Relaxed crystal structures

W3Ga2Si4 (I4/mmm), relaxed in r2SCAN+rVV10:
{"group": "I4/mmm", "cell": {"a": 3.209, "c": 24.369}, "sites": [["W", "2a", 0, 0, 0], ["W", "4e", 0, 0, 0.3409], ["Si", "4e", 0, 0, 0.4462], ["Si", "4e", 0, 0, 0.1093], ["Ga", "4e", 0, 0, 0.2216]]}

W3Si4As2 (I4/mmm), relaxed in r2SCAN+rVV10:
{"group": "I4/mmm", "cell": {"a": 3.178, "c": 27.221}, "sites": [["W", "2a", 0, 0, 0], ["W", "4e", 0, 0, 0.3573], ["Si", "4e", 0, 0, 0.4518], ["Si", "4e", 0, 0, 0.0964], ["As", "4e", 0, 0, 0.1981]]}

Ta2WSi4As2 (I4/mmm), no spin, relaxed in r2SCAN+rVV10:
{"group": "I4/mmm", "cell": {"a": 3.291, "c": 24.513}, "sites": [["W", "2a", 0, 0, 0], ["Ta", "4e", 0, 0, 0.3375], ["Si", "4e", 0, 0, 0.4473], ["Si", "4e", 0, 0, 0.1045], ["As", "4e", 0, 0, 0.2142]]}

LiW3Si6 (P4/nmm), relaxed in r2SCAN+rVV10:
{"group": "P4/nmm", "origin": 2, "cell": {"a": 3.194, "c": 26.774}, "sites": [["Si", "2c", 0.25, 0.25, 0.0248], ["W", "2c", 0.25, 0.25, 0.9271], ["Si", "2c", 0.25, 0.25, 0.1214], ["Si", "2c", 0.25, 0.25, 0.8291], ["W", "2c", 0.25, 0.25, 0.2188], ["Si", "2c", 0.25, 0.25, 0.732], ["Si", "2c", 0.25, 0.25, 0.3174], ["W", "2c", 0.25, 0.25, 0.636], ["Si", "2c", 0.25, 0.25, 0.4154], ["Li", "2c", 0.25, 0.25, 0.5296]]}

KW3Si6 (C2/m), relaxed in r2SCAN+rVV10:
{"group": "C2/m", "cell": {"a": 7.798, "b": 4.511, "c": 43.092, "beta": 92.33}, "sites": [["W", "4i", 0.2559, 0, 0.0263], ["W", "4i", 0.7678, 0, 0.0789], ["W", "4i", 0.2797, 0, 0.1315], ["W", "4i", 0.7912, 0, 0.184], ["W", "4i", 0.3035, 0, 0.2361], ["W", "4i", 0.8137, 0, 0.2879], ["Si", "4i", 0.5905, 0, 0.0264], ["Si", "4i", 0.9213, 0, 0.0263], ["Si", "4i", 0.1023, 0, 0.0791], ["Si", "4i", 0.4333, 0, 0.0791], ["Si", "4i", 0.6141, 0, 0.1318], ["Si", "4i", 0.9453, 0, 0.1319], ["Si", "4i", 0.1257, 0, 0.1847], ["Si", "4i", 0.4575, 0, 0.1843], ["Si", "4i", 0.637, 0, 0.238], ["Si", "4i", 0.9672, 0, 0.2373], ["Si", "4i", 0.1502, 0, 0.2876], ["Si", "4i", 0.4758, 0, 0.2932], ["K", "4i", 0.136, 0, 0.3591], ["K", "4i", 0.8226, 0, 0.4539]]}

Na3W10Si16 (I4/mmm), relaxed in r2SCAN+rVV10:
{"group": "I4/mmm", "cell": {"a": 3.198, "c": 86.56}, "sites": [["Na", "2a", 0, 0, 0], ["Na", "4e", 0, 0, 0.4647], ["Si", "4e", 0, 0, 0.0591], ["W", "4e", 0, 0, 0.4263], ["W", "4e", 0, 0, 0.0924], ["Si", "4e", 0, 0, 0.3933], ["Si", "4e", 0, 0, 0.1223], ["W", "4e", 0, 0, 0.3627], ["Si", "4e", 0, 0, 0.1522], ["Si", "4e", 0, 0, 0.3325], ["W", "4e", 0, 0, 0.1824], ["Si", "4e", 0, 0, 0.3027], ["Si", "4e", 0, 0, 0.2126], ["W", "4e", 0, 0, 0.2725], ["Si", "4e", 0, 0, 0.2424]]}

KW3Si6 (P4/nmm), no spin, relaxed in r2SCAN+rVV10:
{"group": "P4/nmm", "origin": 2, "cell": {"a": 4.514, "c": 19.24}, "sites": [["K", "2c", 0.25, 0.25, 0.401], ["W", "2a", 0.75, 0.25, 0], ["W", "2c", 0.25, 0.25, 0.2006], ["W", "2c", 0.25, 0.25, 0.7984], ["Si", "2c", 0.25, 0.25, 0.0679], ["Si", "2c", 0.25, 0.25, 0.9322], ["Si", "4f", 0.75, 0.25, 0.136], ["Si", "4f", 0.75, 0.25, 0.2697]]}

W10Hg3Si16 (I4/mmm), relaxed in r2SCAN+rVV10:
{"group": "I4/mmm", "cell": {"a": 3.208, "c": 81.874}, "sites": [["Hg", "2a", 0, 0, 0], ["Hg", "4e", 0, 0, 0.4744], ["Si", "4e", 0, 0, 0.0496], ["W", "4e", 0, 0, 0.4374], ["W", "4e", 0, 0, 0.0835], ["Si", "4e", 0, 0, 0.4017], ["Si", "4e", 0, 0, 0.115], ["W", "4e", 0, 0, 0.369], ["Si", "4e", 0, 0, 0.1466], ["Si", "4e", 0, 0, 0.3372], ["W", "4e", 0, 0, 0.1786], ["Si", "4e", 0, 0, 0.3057], ["Si", "4e", 0, 0, 0.2104], ["W", "4e", 0, 0, 0.2738], ["Si", "4e", 0, 0, 0.2419]]}

Hg (Fm-3m), no spin, relaxed in r2SCAN+rVV10:
{"group": "Fm-3m", "cell": {"a": 4.621}, "sites": [["Hg", "4a", 0, 0, 0]]}

Na4W11Si18 (I4/mmm), relaxed in r2SCAN+rVV10:
{"group": "I4/mmm", "cell": {"a": 3.2, "c": 100.491}, "sites": [["W", "2a", 0, 0, 0], ["Si", "4e", 0, 0, 0.4872], ["Si", "4e", 0, 0, 0.026], ["W", "4e", 0, 0, 0.4612], ["Si", "4e", 0, 0, 0.0516], ["Si", "4e", 0, 0, 0.4352], ["W", "4e", 0, 0, 0.0776], ["Si", "4e", 0, 0, 0.4095], ["Si", "4e", 0, 0, 0.1037], ["W", "4e", 0, 0, 0.3835], ["Si", "4e", 0, 0, 0.1294], ["Si", "4e", 0, 0, 0.3571], ["W", "4e", 0, 0, 0.1552], ["W", "4e", 0, 0, 0.3288], ["Si", "4e", 0, 0, 0.1839], ["Na", "4e", 0, 0, 0.2956], ["Na", "4e", 0, 0, 0.2351]]}

NaW3Si6 (P4/mmm), relaxed in r2SCAN+rVV10:
{"group": "P4/mmm", "cell": {"a": 3.204, "c": 44.295}, "sites": [["Na", "1a", 0, 0, 0], ["Na", "2h", 0.5, 0.5, 0.0712], ["Si", "2g", 0, 0, 0.1184], ["W", "2h", 0.5, 0.5, 0.1486], ["Si", "2g", 0, 0, 0.1767], ["Si", "2h", 0.5, 0.5, 0.2061], ["W", "2g", 0, 0, 0.2359], ["Si", "2h", 0.5, 0.5, 0.2647], ["Si", "2g", 0, 0, 0.2946], ["W", "2h", 0.5, 0.5, 0.324], ["Si", "2g", 0, 0, 0.3529], ["Si", "2h", 0.5, 0.5, 0.3828], ["W", "2g", 0, 0, 0.412], ["Si", "2h", 0.5, 0.5, 0.4411], ["Si", "2g", 0, 0, 0.4709], ["W", "1d", 0.5, 0.5, 0.5]]}

Na4W11Si18 (P4/nmm), relaxed in r2SCAN+rVV10:
{"group": "P4/nmm", "origin": 2, "cell": {"a": 3.195, "c": 101.33}, "sites": [["Si", "2c", 0.25, 0.25, 0.0065], ["W", "2c", 0.25, 0.25, 0.9807], ["Si", "2c", 0.25, 0.25, 0.032], ["Si", "2c", 0.25, 0.25, 0.9549], ["W", "2c", 0.25, 0.25, 0.0578], ["Si", "2c", 0.25, 0.25, 0.9293], ["Si", "2c", 0.25, 0.25, 0.0841], ["W", "2c", 0.25, 0.25, 0.9039], ["W", "2c", 0.25, 0.25, 0.1128], ["Si", "2c", 0.25, 0.25, 0.8752], ["Si", "2c", 0.25, 0.25, 0.1382], ["W", "2c", 0.25, 0.25, 0.8489], ["Si", "2c", 0.25, 0.25, 0.1638], ["Si", "2c", 0.25, 0.25, 0.8231], ["W", "2c", 0.25, 0.25, 0.1896], ["Si", "2c", 0.25, 0.25, 0.7975], ["Si", "2c", 0.25, 0.25, 0.2159], ["W", "2c", 0.25, 0.25, 0.7721], ["W", "2c", 0.25, 0.25, 0.2447], ["Si", "2c", 0.25, 0.25, 0.7433], ["Si", "2c", 0.25, 0.25, 0.2701], ["W", "2c", 0.25, 0.25, 0.7171], ["Si", "2c", 0.25, 0.25, 0.2957], ["Si", "2c", 0.25, 0.25, 0.6912], ["W", "2c", 0.25, 0.25, 0.3214], ["Si", "2c", 0.25, 0.25, 0.6655], ["Si", "2c", 0.25, 0.25, 0.3474], ["W", "2c", 0.25, 0.25, 0.6404], ["Si", "2c", 0.25, 0.25, 0.3728], ["Na", "2c", 0.25, 0.25, 0.6066], ["Na", "2c", 0.25, 0.25, 0.4246], ["Na", "2c", 0.25, 0.25, 0.5454], ["Na", "2c", 0.25, 0.25, 0.4848]]}

Na4W11Si18 (P4/nmm), relaxed in r2SCAN+rVV10:
{"group": "P4/nmm", "origin": 2, "cell": {"a": 4.52, "c": 52.135}, "sites": [["W", "2c", 0.25, 0.25, 0], ["Si", "4f", 0.75, 0.25, 0.0247], ["Si", "2c", 0.25, 0.25, 0.0501], ["Si", "2c", 0.25, 0.25, 0.9499], ["W", "4f", 0.75, 0.25, 0.0748], ["Si", "2c", 0.25, 0.25, 0.0995], ["Si", "2c", 0.25, 0.25, 0.9005], ["Si", "4f", 0.75, 0.25, 0.1249], ["W", "2c", 0.25, 0.25, 0.1497], ["W", "2c", 0.25, 0.25, 0.8503], ["Si", "4f", 0.75, 0.25, 0.1744], ["Si", "2c", 0.25, 0.25, 0.1998], ["Si", "2c", 0.25, 0.25, 0.8002], ["W", "4f", 0.75, 0.25, 0.2246], ["Si", "2c", 0.25, 0.25, 0.2494], ["Si", "2c", 0.25, 0.25, 0.7506], ["Si", "4f", 0.75, 0.25, 0.2753], ["W", "2c", 0.25, 0.25, 0.2991], ["W", "2c", 0.25, 0.25, 0.7008], ["W", "4f", 0.75, 0.25, 0.3297], ["Si", "2c", 0.25, 0.25, 0.3547], ["Si", "2c", 0.25, 0.25, 0.6453], ["Na", "4f", 0.75, 0.25, 0.3939], ["Na", "2c", 0.25, 0.25, 0.4484], ["Na", "2c", 0.25, 0.25, 0.5198]]}
